Relaxed point defects in SiGe7 (P-43m)

Each is one defect in a periodic cell, named by the atoms that it adds and removes. Nearby atoms may have rearranged, and its site needn't be the most stable one. Unless it was free, the lattice is the bulk crystal's, which may come from another functional.

One Ge vacancy (Ge41Si6, charge +2), loosely relaxed in r2SCAN:
47
Lattice="-5.6411 -5.6411 5.6411 -5.6411 5.6411 5.6411 -5.6411 0 -11.2822" pbc="T T T"
Ge -7.229 1.23 -6.85
Ge -8.455 -2.744 -5.682
Si -11.265 0.006 -5.609
Si -5.581 0.003 -5.615
Ge -8.469 2.888 -5.606
Ge -9.702 -4.404 -4.437
Ge -7.045 -1.373 -4.234
Ge -9.888 1.405 -4.236
Ge -12.465 -1.447 -4.049
Ge -14.071 -0.006 -2.822
Ge -8.48 0.008 -2.833
Ge -2.823 0.019 -2.822
Ge -11.287 2.844 -2.817
Ge -10.068 -1.419 -1.574
Ge -7.028 -4.223 -1.377
Ge -15.513 -1.374 -1.407
Ge -4.253 -1.381 -1.412
Ge -12.689 1.406 -1.401
Ge -7.052 1.396 -1.384
Ge -9.881 4.235 -1.388
Ge -8.556 -2.793 -0.096
Si -11.302 0.012 -0.031
Si -5.644 0.007 -0.01
Si -0.064 -0.001 -0.03
Ge -8.444 2.83 0.009
Ge -7.072 -1.38 1.346
Ge -9.875 -4.205 1.401
Ge -12.629 -1.376 1.411
Ge -9.864 1.389 1.372
Ge -4.254 1.423 1.375
Ge -7.025 4.258 1.416
Ge -5.665 -2.829 2.775
Ge -8.46 -0.002 2.815
Ge -2.839 0 2.759
Ge -11.277 2.807 2.809
Ge -5.646 2.806 2.835
Ge -11.254 -2.819 2.868
Ge -14.083 -0.004 2.874
Ge -7.053 -4.208 4.24
Ge -4.296 -1.371 4.229
Ge -9.845 -1.374 4.29
Ge -7.055 1.38 4.268
Ge -8.477 2.824 5.626
Ge -8.362 -2.786 5.735
Si -11.28 0.006 5.65
Ge -9.865 1.391 7.023
Ge -7.043 4.231 7.025

One Ge vacancy (Ge41Si6, charge -2, atomic moments summing to 1.2 μB), loosely relaxed in r2SCAN:
47
Lattice="-5.6411 -5.6411 5.6411 -5.6411 5.6411 5.6411 -5.6411 0 -11.2822" pbc="T T T"
Ge -7.013 -1.354 -9.894
Ge -8.332 0.116 -8.418
Ge -6.755 1.681 -7.153
Ge -9.807 -1.348 -7.056
Si -5.695 0.043 -5.654
Si -11.225 -5.599 -5.628
Ge -8.506 -2.874 -5.633
Si -11.261 -0.025 -5.645
Ge -8.412 2.771 -5.65
Ge -7.082 -1.394 -4.273
Ge -12.431 -1.601 -4.19
Ge -9.876 1.386 -4.246
Ge -4.257 1.377 -4.244
Ge -10.179 -3.949 -4.126
Ge -13.993 -0.105 -2.86
Ge -5.68 -2.824 -2.82
Ge -8.567 -0.105 -2.786
Ge -2.823 -0.009 -2.822
Ge -11.283 2.823 -2.82
Ge -5.682 2.824 -2.835
Ge -10.134 -1.599 -1.455
Ge -7.086 -4.249 -1.381
Ge -15.481 -1.393 -1.369
Ge -4.247 -1.417 -1.393
Ge -7.074 1.347 -1.416
Ge -12.683 1.384 -1.395
Ge -9.907 4.29 -1.39
Ge -8.513 -2.796 -0.003
Si -11.297 -0.026 0.004
Si -5.633 0.002 0.004
Ge -8.474 2.816 -0.025
Ge -7.028 -1.408 1.394
Ge -12.756 -1.342 1.42
Ge -9.899 1.394 1.39
Ge -4.195 1.391 1.382
Ge -7.033 4.223 1.391
Ge -5.596 -2.819 2.836
Ge -8.464 -0.001 2.821
Ge -14.236 0.121 2.774
Ge -5.599 2.82 2.818
Ge -7.021 -4.271 4.24
Ge -9.895 -1.408 4.247
Ge -7.018 1.392 4.245
Ge -8.409 -2.804 5.639
Si -11.288 0.002 5.637
Ge -8.445 2.814 5.661
Ge -9.847 1.347 7.054

One Ge vacancy (Ge41Si6, charge -4), loosely relaxed in r2SCAN:
47
Lattice="-5.6411 -5.6411 5.6411 -5.6411 5.6411 5.6411 -5.6411 0 -11.2822" pbc="T T T"
Ge -7.023 -1.376 -9.893
Ge -8.364 0.068 -8.4
Ge -6.689 1.658 -7.326
Ge -9.843 -1.363 -7.026
Si -5.708 0.045 -5.691
Ge -8.359 2.753 -5.731
Si -11.217 -5.595 -5.59
Ge -8.564 -2.89 -5.557
Si -11.307 -0.047 -5.586
Ge -7.087 -1.37 -4.268
Ge -9.848 1.406 -4.281
Ge -4.257 1.391 -4.274
Ge -10.236 -3.979 -3.959
Ge -12.356 -1.643 -4.002
Ge -13.996 -0.075 -2.881
Ge -5.678 -2.815 -2.835
Ge -8.565 -0.069 -2.76
Ge -2.82 0.012 -2.824
Ge -11.281 2.803 -2.82
Ge -5.664 2.833 -2.831
Ge -10.202 -1.634 -1.638
Ge -7.093 -4.249 -1.398
Ge -15.479 -1.369 -1.373
Ge -4.251 -1.402 -1.401
Ge -12.712 1.405 -1.363
Ge -7.057 1.368 -1.413
Ge -9.896 4.267 -1.388
Ge -8.555 -2.751 -0.077
Si -11.255 -0.046 -0.053
Si -5.634 0.012 0.01
Ge -8.467 2.814 -0.002
Ge -12.722 -1.362 1.382
Ge -7.05 -1.416 1.373
Ge -9.913 1.384 1.384
Ge -4.187 1.394 1.395
Ge -7.026 4.236 1.401
Ge -5.618 -2.813 2.829
Ge -8.46 0.008 2.819
Ge -14.204 0.071 2.755
Ge -5.603 2.822 2.837
Ge -7.026 -4.254 4.273
Ge -9.87 -1.412 4.265
Ge -7.007 1.382 4.259
Si -11.287 0.011 5.632
Ge -8.453 2.816 5.641
Ge -8.368 -2.751 5.713
Ge -9.859 1.366 7.053

One Ge vacancy (Ge41Si6, charge +1, atomic moments summing to 0.5 μB), relaxed in r2SCAN:
47
Lattice="-5.6411 -5.6411 5.6411 -5.6411 5.6411 5.6411 -5.6411 0 -11.2822" pbc="T T T"
Ge -7.117 1.385 -6.96
Ge -8.464 -2.806 -5.666
Si -5.615 0.02 -5.651
Si -11.284 -5.606 -5.636
Si -11.25 -0.028 -5.614
Ge -8.477 2.864 -5.617
Ge -7.045 -1.39 -4.268
Ge -12.66 4.259 -4.255
Ge -9.933 -4.136 -4.239
Ge -9.894 1.404 -4.242
Ge -4.24 1.405 -4.245
Ge -12.55 -1.48 -4.138
Ge -8.478 -0.013 -2.852
Ge -14.065 -0.033 -2.817
Ge -2.823 -0.002 -2.826
Ge -11.289 2.831 -2.815
Ge -15.529 -1.374 -1.39
Ge -9.956 -1.407 -1.444
Ge -4.244 -1.406 -1.405
Ge -12.688 1.403 -1.402
Ge -7.047 1.383 -1.399
Ge -9.883 4.262 -1.411
Ge -8.495 -2.832 -0.042
Si -11.317 -0.001 -0.015
Si -5.64 -0.005 -0.012
Ge -8.462 2.823 -0.019
Ge -12.682 -1.368 1.419
Ge -7.046 -1.388 1.373
Ge -9.873 1.389 1.374
Ge -4.246 1.399 1.373
Ge -7.031 4.234 1.402
Ge -11.27 -2.819 2.831
Ge -5.639 -2.834 2.802
Ge -8.46 -0.005 2.817
Ge -2.802 0.025 2.788
Ge -14.141 0.053 2.812
Ge -11.292 2.811 2.813
Ge -5.631 2.806 2.827
Ge -7.036 -4.249 4.236
Ge -4.242 -1.381 4.229
Ge -12.676 1.384 4.248
Ge -9.862 -1.392 4.271
Ge -7.036 1.374 4.268
Si -11.278 -0.004 5.645
Ge -8.452 2.821 5.648
Ge -8.398 -2.828 5.679
Ge -9.858 1.375 7.03

One Ge vacancy (Ge41Si6, charge -1, atomic moments summing to 1.7 μB), loosely relaxed in r2SCAN:
47
Lattice="-5.6411 -5.6411 5.6411 -5.6411 5.6411 5.6411 -5.6411 0 -11.2822" pbc="T T T"
Ge -8.419 0.036 -8.451
Ge -6.899 1.508 -7.157
Ge -9.866 -1.372 -7.026
Si -5.65 0.022 -5.669
Ge -8.421 2.804 -5.674
Si -11.267 -5.608 -5.612
Ge -8.506 -2.837 -5.606
Si -11.283 -0.022 -5.616
Ge -7.058 -1.378 -4.265
Ge -9.872 1.394 -4.261
Ge -4.244 1.398 -4.263
Ge -10.059 -4.091 -4.101
Ge -12.505 -1.53 -4.115
Ge -5.664 -2.823 -2.825
Ge -14.05 -0.036 -2.836
Ge -8.502 -0.033 -2.811
Ge -2.825 0.007 -2.821
Ge -11.284 2.819 -2.82
Ge -10.042 -1.515 -1.526
Ge -15.5 -1.37 -1.375
Ge -4.244 -1.406 -1.397
Ge -12.695 1.4 -1.379
Ge -7.044 1.38 -1.409
Ge -9.882 4.258 -1.398
Ge -8.505 -2.792 -0.04
Si -11.28 -0.018 -0.029
Si -5.636 0.004 0
Ge -8.462 2.813 -0.01
Ge -12.702 -1.364 1.384
Ge -7.043 -1.399 1.381
Ge -1.391 -1.381 1.39
Ge -9.89 1.389 1.387
Ge -4.221 1.398 1.384
Ge -7.036 4.238 1.399
Ge -11.291 -2.814 2.808
Ge -5.629 -2.82 2.826
Ge -14.155 0.049 2.8
Ge -8.464 -0.004 2.821
Ge -5.616 2.825 2.828
Ge -7.027 1.387 4.25
Ge -7.035 -4.249 4.255
Ge -9.879 -1.405 4.258
Ge -12.699 1.39 4.256
Si -11.283 0 5.641
Ge -8.454 2.812 5.648
Ge -8.409 -2.795 5.673
Ge -9.87 1.375 7.044

One Ge vacancy (Ge41Si6, charge -3, atomic moments summing to 0.6 μB), loosely relaxed in r2SCAN:
47
Lattice="-5.6411 -5.6411 5.6411 -5.6411 5.6411 5.6411 -5.6411 0 -11.2822" pbc="T T T"
Ge -7.019 -1.378 -9.901
Ge -8.354 0.051 -8.401
Ge -6.69 1.604 -7.274
Ge -9.849 -1.369 -7.032
Si -5.719 0.008 -5.668
Ge -8.343 2.744 -5.724
Ge -8.581 -2.899 -5.564
Si -11.274 0.001 -5.626
Ge -7.102 -1.4 -4.264
Ge -9.843 1.429 -4.286
Ge -4.268 1.371 -4.279
Ge -10.231 -4.031 -4.004
Ge -12.346 -1.519 -4.037
Ge -14.012 -0.05 -2.861
Ge -5.694 -2.824 -2.818
Ge -8.551 -0.048 -2.792
Ge -2.823 0.014 -2.82
Ge -11.284 2.804 -2.82
Ge -10.212 -1.514 -1.597
Ge -7.103 -4.267 -1.399
Ge -15.46 -1.395 -1.381
Ge -4.252 -1.409 -1.403
Ge -12.724 1.427 -1.362
Ge -7.051 1.371 -1.412
Ge -9.9 4.263 -1.384
Ge -8.582 -2.773 -0.093
Si -16.84 0.012 0.03
Si -11.296 0.003 -0.014
Si -5.63 0.006 0.003
Ge -8.466 2.811 -0.004
Ge -12.718 -1.369 1.392
Ge -7.062 -1.414 1.361
Ge -9.906 1.396 1.401
Ge -4.176 1.378 1.396
Ge -7.027 4.233 1.404
Ge -11.285 -2.811 2.81
Ge -5.634 -2.815 2.832
Ge -8.46 0.001 2.822
Ge -14.21 0.054 2.753
Ge -5.586 2.819 2.816
Ge -7.011 1.399 4.24
Ge -7.012 -4.273 4.279
Ge -9.856 -1.414 4.28
Si -11.291 0.003 5.636
Ge -8.455 2.81 5.645
Ge -8.336 -2.771 5.731
Ge -9.873 1.371 7.049

One Si vacancy (Ge42Si5, charge +2), loosely relaxed in r2SCAN:
47
Lattice="-5.6411 -5.6411 5.6411 -5.6411 5.6411 5.6411 -5.6411 0 -11.2822" pbc="T T T"
Ge -8.479 0.063 -8.417
Ge -9.892 -1.391 -7.019
Ge -6.982 1.413 -7.032
Ge -8.465 -2.817 -5.658
Si -5.617 -0.004 -5.608
Ge -8.426 2.814 -5.593
Ge -10.023 -4.296 -4.427
Ge -7.043 -1.396 -4.238
Ge -9.871 1.384 -4.247
Ge -11.28 -2.83 -2.868
Ge -8.442 0.004 -2.818
Ge -2.749 0.017 -2.757
Ge -11.203 2.824 -2.796
Ge -15.346 -1.523 -1.56
Ge -9.854 -1.41 -1.419
Ge -4.258 -1.363 -1.409
Ge -12.674 1.412 -1.386
Ge -7.023 1.403 -1.386
Ge -9.862 4.288 -1.39
Ge -8.453 -2.831 -0.009
Si -11.269 -0.021 -0.016
Si -5.651 -0.004 0.016
Ge -8.46 2.829 -0.01
Ge -9.854 -4.23 1.424
Ge -12.654 -1.381 1.408
Ge -7.059 -1.406 1.41
Ge -9.887 1.403 1.375
Ge -4.236 1.414 1.394
Ge -7.055 4.273 1.383
Ge -1.61 -1.59 1.61
Ge -14.163 0.018 2.735
Ge -11.271 -2.82 2.824
Ge -5.623 -2.815 2.844
Ge -8.473 0.004 2.813
Ge -11.277 2.825 2.809
Ge -5.707 2.832 2.804
Ge -9.871 -1.398 4.232
Ge -12.699 1.408 4.198
Ge -7.045 1.387 4.243
Ge -6.901 -4.266 4.378
Si -11.307 -0.013 5.601
Si -5.645 0.022 5.644
Ge -8.497 2.814 5.586
Ge -8.446 -2.817 5.657
Ge -7.032 -1.391 7.03
Ge -9.939 1.404 7.022
Ge -8.436 0.074 8.417

One Si vacancy (Ge42Si5, charge -2), loosely relaxed in r2SCAN:
47
Lattice="-5.6411 -5.6411 5.6411 -5.6411 5.6411 5.6411 -5.6411 0 -11.2822" pbc="T T T"
Ge -6.878 -1.004 -10.018
Ge -7.104 1.444 -7.028
Si -5.698 -0.008 -5.656
Ge -8.548 2.962 -5.693
Ge -8.555 -2.956 -5.62
Ge -10.036 -4.625 -4.386
Ge -12.647 -1.45 -4.274
Ge -7.095 -1.448 -4.275
Ge -4.267 1.379 -4.26
Ge -9.895 1.455 -4.272
Ge -11.244 -2.955 -2.913
Ge -8.485 0.007 -2.853
Ge -11.31 2.943 -2.904
Ge -5.647 -2.817 -2.825
Ge -14.071 -0.037 -2.849
Ge -2.827 0.015 -2.84
Ge -12.668 1.432 -1.462
Ge -9.899 -1.441 -1.448
Ge -4.24 -1.384 -1.41
Ge -7.034 1.37 -1.4
Ge -9.88 4.248 -1.394
Ge -8.461 -2.825 -0.007
Si -11.284 0.001 -0.039
Si -5.633 0.002 0.039
Ge -8.456 2.811 -0.004
Ge -12.675 -1.389 1.404
Ge -7.017 -1.442 1.439
Ge -9.877 1.373 1.395
Ge -7.036 4.252 1.393
Ge -4.249 1.444 1.451
Ge -11.268 -2.817 2.817
Ge -14.089 0.007 2.834
Ge -8.433 0.007 2.846
Ge -2.852 -0.019 2.848
Ge -5.675 -2.953 2.901
Ge -5.606 2.947 2.902
Ge -9.825 -1.443 4.269
Ge -4.274 -1.448 4.264
Ge -12.651 1.382 4.251
Ge -7.019 1.456 4.267
Ge -6.878 -4.623 4.386
Ge -8.361 -2.952 5.595
Si -5.64 0.006 5.641
Si -11.22 -0.002 5.652
Ge -8.365 2.965 5.685
Ge -9.809 1.441 7.03
Ge -10.048 -0.994 10.042

One Si vacancy (Ge42Si5, charge -4), loosely relaxed in r2SCAN:
47
Lattice="-5.6411 -5.6411 5.6411 -5.6411 5.6411 5.6411 -5.6411 0 -11.2822" pbc="T T T"
Ge -8.37 -0.08 -8.547
Ge -9.856 -1.392 -7.064
Ge -7.071 1.412 -7.055
Si -5.655 0.007 -5.654
Ge -8.546 2.878 -5.714
Ge -8.545 -2.888 -5.587
Ge -10.151 -4.488 -4.487
Ge -12.365 4.51 -4.541
Ge -7.053 -1.414 -4.264
Ge -9.894 1.414 -4.246
Ge -4.23 1.376 -4.235
Ge -11.241 -2.883 -2.887
Ge -11.359 2.87 -2.886
Ge -5.636 -2.806 -2.808
Ge -8.468 -0.003 -2.822
Ge -2.736 0.067 -2.761
Ge -9.915 -1.41 -1.411
Ge -4.191 -1.396 -1.392
Ge -12.709 1.41 -1.419
Ge -7.026 1.389 -1.394
Ge -9.897 4.236 -1.428
Ge -8.46 -2.812 -0.003
Si -11.306 0.004 -0.013
Si -5.611 0.002 0.01
Ge -8.46 2.83 -0.005
Ge -12.724 -1.396 1.385
Ge -7.003 -1.41 1.407
Ge -9.891 1.391 1.39
Ge -4.203 1.41 1.413
Ge -7.022 4.232 1.424
Ge -11.282 -2.807 2.806
Ge -8.451 -0.004 2.817
Ge -14.179 0.067 2.755
Ge -5.677 -2.882 2.882
Ge -5.558 2.867 2.878
Ge -12.685 1.375 4.232
Ge -7.024 1.415 4.239
Ge -9.863 -1.414 4.262
Ge -6.758 -4.497 4.489
Ge -4.552 4.507 4.529
Ge -8.368 -2.89 5.578
Si -5.64 -0.018 5.638
Si -11.266 0.006 5.653
Ge -8.375 2.876 5.706
Ge -7.059 -1.392 7.058
Ge -9.846 1.412 7.051
Ge -8.547 -0.08 8.54

One Si vacancy (Ge42Si5, charge +1, atomic moments summing to 0.5 μB), loosely relaxed in r2SCAN:
47
Lattice="-5.6411 -5.6411 5.6411 -5.6411 5.6411 5.6411 -5.6411 0 -11.2822" pbc="T T T"
Ge -7.008 1.411 -7.061
Ge -8.445 -2.839 -5.691
Si -5.631 -0.005 -5.651
Ge -8.423 2.847 -5.65
Si -11.282 0.007 -5.639
Ge -9.896 -4.421 -4.462
Ge -7.04 -1.41 -4.265
Ge -9.848 1.4 -4.285
Ge -12.665 -1.402 -4.247
Ge -4.234 1.396 -4.25
Ge -11.253 -2.915 -2.943
Ge -11.199 2.849 -2.855
Ge -14.075 0.007 -2.815
Ge -8.451 -0.007 -2.844
Ge -2.817 -0.004 -2.803
Ge -9.868 -1.444 -1.458
Ge -4.272 -1.386 -1.403
Ge -12.646 1.416 -1.439
Ge -7.032 1.389 -1.397
Ge -9.85 4.277 -1.404
Ge -15.498 -1.205 -1.221
Ge -8.456 -2.83 -0.016
Si -11.263 -0.022 -0.039
Si -5.644 0.018 0.03
Ge -8.451 2.822 -0.004
Ge -12.629 -1.414 1.395
Ge -7.051 -1.406 1.408
Ge -9.875 1.384 1.374
Ge -4.274 1.465 1.443
Ge -7.043 4.259 1.413
Ge -1.575 -1.502 1.523
Ge -11.257 -2.83 2.823
Ge -14.087 -0.014 2.762
Ge -8.456 0.008 2.83
Ge -11.283 2.815 2.802
Ge -5.653 -2.857 2.856
Ge -2.867 0.054 2.853
Ge -5.639 2.944 2.926
Ge -9.884 -1.389 4.247
Ge -12.683 1.399 4.217
Ge -7.02 1.413 4.249
Ge -7.044 -4.284 4.334
Ge -4.265 -1.416 4.252
Si -11.299 -0.004 5.637
Ge -8.501 2.802 5.606
Ge -8.476 -2.798 5.671
Ge -9.902 1.378 7.067

One Si vacancy (Ge42Si5, charge -1, atomic moments summing to 0.6 μB), relaxed in r2SCAN:
47
Lattice="-5.6411 -5.6411 5.6411 -5.6411 5.6411 5.6411 -5.6411 0 -11.2822" pbc="T T T"
Ge -7.077 1.412 -7.056
Ge -8.481 -2.881 -5.661
Si -5.662 -0.007 -5.669
Ge -8.499 2.902 -5.695
Ge -9.914 -4.478 -4.386
Ge -12.643 -1.431 -4.269
Ge -7.058 -1.42 -4.273
Ge -9.89 1.448 -4.276
Ge -4.253 1.381 -4.251
Ge -11.251 -2.933 -2.911
Ge -8.478 0.003 -2.854
Ge -11.31 2.945 -2.934
Ge -14.056 -0.04 -2.84
Ge -2.84 -0.02 -2.823
Ge -12.655 1.437 -1.477
Ge -9.887 -1.438 -1.44
Ge -4.255 -1.413 -1.397
Ge -7.037 1.366 -1.393
Ge -9.879 4.24 -1.416
Ge -15.592 -1.062 -1.222
Ge -8.458 -2.835 -0.007
Si -11.289 0 -0.042
Si -5.63 -0.002 0.039
Ge -8.457 2.812 -0.006
Ge -1.345 -1.074 1.232
Ge -12.663 -1.415 1.391
Ge -7.027 -1.442 1.436
Ge -9.876 1.367 1.385
Ge -7.037 4.238 1.411
Ge -4.265 1.441 1.467
Ge -11.269 -2.827 2.823
Ge -14.075 -0.021 2.817
Ge -8.439 0.001 2.846
Ge -2.864 -0.027 2.841
Ge -11.288 2.814 2.809
Ge -5.662 -2.937 2.906
Ge -5.605 2.944 2.926
Ge -12.66 1.381 4.243
Ge -9.858 -1.42 4.266
Ge -4.276 -1.432 4.264
Ge -7.027 1.447 4.266
Ge -6.998 -4.489 4.391
Ge -8.431 -2.883 5.647
Si -5.641 0.008 5.639
Si -11.254 -0.007 5.666
Ge -8.421 2.897 5.685
Ge -9.838 1.406 7.058

One Si vacancy (Ge42Si5, charge -3, atomic moments summing to 0.6 μB), loosely relaxed in r2SCAN:
47
Lattice="-5.6411 -5.6411 5.6411 -5.6411 5.6411 5.6411 -5.6411 0 -11.2822" pbc="T T T"
Ge -6.806 -1.068 -10.087
Ge -7.088 1.427 -7.04
Si -5.676 0.001 -5.655
Ge -8.545 2.919 -5.705
Ge -8.555 -2.927 -5.605
Ge -10.092 -4.564 -4.423
Ge -7.077 -1.433 -4.273
Ge -9.894 1.436 -4.26
Ge -4.248 1.379 -4.249
Ge -11.246 -2.917 -2.899
Ge -11.332 2.904 -2.888
Ge -5.642 -2.81 -2.818
Ge -8.476 0.002 -2.841
Ge -2.782 0.043 -2.806
Ge -9.906 -1.424 -1.433
Ge -4.216 -1.388 -1.404
Ge -12.692 1.417 -1.44
Ge -7.029 1.379 -1.398
Ge -9.886 4.242 -1.407
Ge -8.46 -2.815 -0.006
Si -11.295 0.001 -0.026
Si -5.624 0 0.023
Ge -8.458 2.818 -0.003
Ge -12.699 -1.394 1.394
Ge -7.011 -1.424 1.424
Ge -9.886 1.382 1.393
Ge -4.227 1.425 1.428
Ge -7.028 4.243 1.406
Ge -11.274 -2.811 2.812
Ge -14.13 0.034 2.799
Ge -8.442 0.005 2.833
Ge -2.794 -0.048 2.796
Ge -5.677 -2.917 2.891
Ge -5.578 2.909 2.885
Ge -4.248 -1.42 4.243
Ge -12.668 1.381 4.242
Ge -9.844 -1.427 4.267
Ge -7.016 1.438 4.252
Ge -6.822 -4.566 4.432
Ge -8.364 -2.923 5.583
Si -5.64 -0.005 5.64
Si -11.243 0.006 5.651
Ge -8.369 2.921 5.691
Ge -7.032 -1.422 7.028
Ge -9.825 1.426 7.042
Ge -8.486 -0.064 8.484
Ge -10.119 -1.058 10.107

One interstitial Ge atom (Ge43Si6, charge +2), relaxed in r2SCAN:
49
Lattice="-5.6411 -5.6411 5.6411 -5.6411 5.6411 5.6411 -5.6411 0 -11.2822" pbc="T T T"
Ge -7.053 1.376 -7.063
Ge -8.462 -2.812 -5.716
Si -5.557 0.068 -5.727
Ge -8.455 2.804 -5.658
Ge -9.966 -4.353 -4.351
Ge -6.936 -1.314 -4.34
Ge -9.896 1.397 -4.278
Ge -4.221 1.389 -4.244
Ge -8.464 -2.863 -2.843
Ge -11.339 -2.821 -2.847
Ge -2.804 -0.03 -2.841
Ge -8.447 0.056 -2.837
Ge -11.282 2.809 -2.842
Ge -4.22 -1.382 -1.377
Ge -12.676 1.383 -1.426
Ge -6.999 1.396 -1.393
Ge -9.881 4.197 -1.404
Ge -9.948 -1.319 -1.327
Si -5.613 0.005 -0.007
Ge -8.441 2.802 -0.013
Ge -8.43 -2.812 0.055
Si -11.336 0.07 0.054
Ge -12.65 -1.439 1.369
Ge -6.983 -1.375 1.4
Ge -9.846 1.375 1.393
Ge -4.222 1.383 1.382
Ge -7.027 4.199 1.406
Ge -11.26 -2.83 2.811
Ge -5.625 -2.846 2.809
Ge -14.087 -0.082 2.81
Ge -8.443 -0.024 2.822
Ge -2.811 -0.025 2.79
Ge -11.206 2.823 2.816
Ge -5.629 2.773 2.805
Ge -7.033 -4.268 4.211
Ge -9.847 -1.434 4.236
Ge -4.264 -1.376 4.218
Ge -7.03 1.385 4.232
Ge -4.229 4.196 4.204
Ge -12.57 1.302 4.32
Si -5.706 5.53 5.538
Ge -8.435 -2.856 5.628
Si -5.641 0.004 5.62
Ge -8.465 2.787 5.623
Si -11.195 -0.108 5.709
Ge -7.039 -1.38 6.986
Ge -9.865 1.375 7.039
Ge -7.05 4.207 7.015
Ge -8.456 -0.03 8.451

One interstitial Ge atom (Ge43Si6, charge +4), relaxed in r2SCAN:
49
Lattice="-5.6411 -5.6411 5.6411 -5.6411 5.6411 5.6411 -5.6411 0 -11.2822" pbc="T T T"
Ge -7.078 1.393 -7.046
Ge -8.547 -2.804 -5.822
Si -5.59 0.073 -5.701
Ge -8.484 2.814 -5.643
Ge -10.088 -4.3 -4.289
Ge -9.905 1.405 -4.262
Ge -7.018 -1.199 -4.245
Ge -4.23 1.398 -4.226
Ge -7.754 -3.528 -3.527
Ge -11.332 -2.785 -2.796
Ge -2.801 0.007 -2.84
Ge -8.519 0.071 -2.773
Ge -11.306 2.817 -2.843
Ge -9.887 -1.396 -1.405
Ge -12.66 1.34 -1.433
Ge -7.014 1.404 -1.397
Ge -4.166 -1.285 -1.297
Ge -9.949 4.163 -1.326
Ge -8.477 -2.773 0.038
Si -11.28 -0.006 0.007
Si -5.649 0.037 0.026
Ge -8.42 2.817 0.012
Ge -12.623 -1.462 1.349
Ge -7.023 -1.367 1.396
Ge -1.419 -1.404 1.405
Ge -9.84 1.354 1.366
Ge -4.249 1.417 1.387
Ge -7.025 4.227 1.423
Ge -11.263 -2.825 2.836
Ge -5.651 -2.841 2.812
Ge -14.133 -0.198 2.825
Ge -8.448 -0.007 2.844
Ge -2.83 0.018 2.789
Ge -5.636 2.795 2.823
Ge -11.081 2.87 2.869
Ge -7.038 -4.242 4.244
Ge -9.841 -1.433 4.238
Ge -4.352 -1.279 4.175
Ge -7.045 1.412 4.237
Ge -4.244 4.206 4.219
Ge -12.599 1.375 4.423
Si -5.715 5.535 5.549
Ge -8.451 -2.842 5.642
Ge -8.462 2.805 5.639
Si -11.186 -0.112 5.703
Si -5.689 0.037 5.653
Ge -7.054 -1.393 7.012
Ge -9.874 1.403 7.041
Ge -8.475 -0.035 8.462

One interstitial Ge atom (Ge43Si6, charge -2), loosely relaxed in r2SCAN:
49
Lattice="-5.6411 -5.6411 5.6411 -5.6411 5.6411 5.6411 -5.6411 0 -11.2822" pbc="T T T"
Ge -7.057 1.398 -6.977
Ge -8.456 2.909 -5.686
Ge -8.464 -2.742 -5.598
Si -5.648 -0.029 -5.59
Ge -9.852 -4.254 -4.306
Ge -9.845 1.461 -4.277
Ge -12.668 4.243 -4.253
Ge -6.999 -1.414 -4.168
Ge -4.217 1.383 -4.243
Ge -12.215 -3.484 -3.791
Ge -2.824 -0.031 -2.82
Ge -8.429 0.064 -2.836
Ge -11.284 2.811 -2.824
Ge -5.656 -2.852 -2.74
Ge -10.353 -3.468 -1.866
Ge -4.258 -1.378 -1.38
Ge -7.012 1.432 -1.4
Ge -12.717 1.458 -1.368
Ge -9.908 4.237 -1.378
Ge -7.078 -4.253 -1.342
Ge -9.844 -1.21 -1.315
Si -5.627 0.023 -0.002
Si -11.309 0.094 0.045
Ge -8.469 2.84 -0.003
Ge -8.426 -2.723 0.069
Ge -4.193 1.387 1.346
Ge -12.636 -1.399 1.387
Ge -9.892 1.444 1.427
Ge -7.03 4.258 1.385
Ge -6.975 -1.336 1.451
Ge -5.629 2.784 2.741
Ge -11.266 -2.826 2.784
Ge -14.086 -0.04 2.826
Ge -8.461 0.037 2.82
Ge -2.842 -0.036 2.838
Ge -5.655 -2.831 2.863
Ge -7.066 -4.258 4.242
Ge -9.949 -1.327 4.192
Ge -7.033 1.443 4.218
Ge -4.292 4.228 4.172
Ge -4.289 -1.405 4.265
Ge -8.497 -2.717 5.564
Si -5.618 0.094 5.603
Ge -8.459 2.844 5.646
Si -5.643 5.615 5.601
Si -11.299 0.023 5.654
Ge -7.072 -1.215 6.953
Ge -9.905 1.429 7.045
Ge -8.498 0.054 8.481

One interstitial Ge atom (Ge43Si6, charge -1, atomic moments summing to 0.4 μB), loosely relaxed in r2SCAN:
49
Lattice="-5.6411 -5.6411 5.6411 -5.6411 5.6411 5.6411 -5.6411 0 -11.2822" pbc="T T T"
Ge -7.106 1.352 -6.958
Ge -8.468 2.905 -5.669
Ge -8.451 -2.744 -5.614
Si -5.629 -0.013 -5.594
Ge -9.807 -4.294 -4.326
Ge -9.855 1.447 -4.269
Ge -7.002 -1.4 -4.183
Ge -12.672 4.245 -4.246
Ge -12.206 -3.516 -3.764
Ge -5.648 -2.833 -2.759
Ge -2.824 -0.019 -2.82
Ge -8.436 0.053 -2.834
Ge -11.282 2.815 -2.821
Ge -10.359 -3.52 -1.892
Ge -4.256 -1.379 -1.38
Ge -12.708 1.442 -1.376
Ge -7.019 1.423 -1.399
Ge -9.902 4.243 -1.384
Ge -7.069 -4.221 -1.344
Ge -9.847 -1.236 -1.323
Si -5.625 0.03 0.003
Si -11.304 0.078 0.038
Ge -8.466 2.836 -0.005
Ge -8.416 -2.704 0.078
Ge -9.852 -4.235 1.401
Ge -12.635 -1.402 1.386
Ge -9.89 1.442 1.418
Ge -4.203 1.42 1.351
Ge -7.031 4.26 1.384
Ge -6.97 -1.328 1.46
Ge -11.27 -2.826 2.793
Ge -14.063 -0.04 2.842
Ge -8.461 0.046 2.82
Ge -2.865 -0.039 2.818
Ge -5.635 2.808 2.759
Ge -5.65 -2.828 2.854
Ge -7.073 -4.235 4.238
Ge -9.952 -1.322 4.185
Ge -7.034 1.445 4.223
Ge -4.287 4.243 4.188
Ge -4.29 -1.405 4.268
Ge -8.507 -2.702 5.56
Si -11.3 0.03 5.648
Si -5.624 0.084 5.609
Ge -8.459 2.841 5.646
Si -5.663 5.632 5.606
Ge -7.077 -1.229 6.96
Ge -9.9 1.425 7.042
Ge -8.495 0.049 8.479
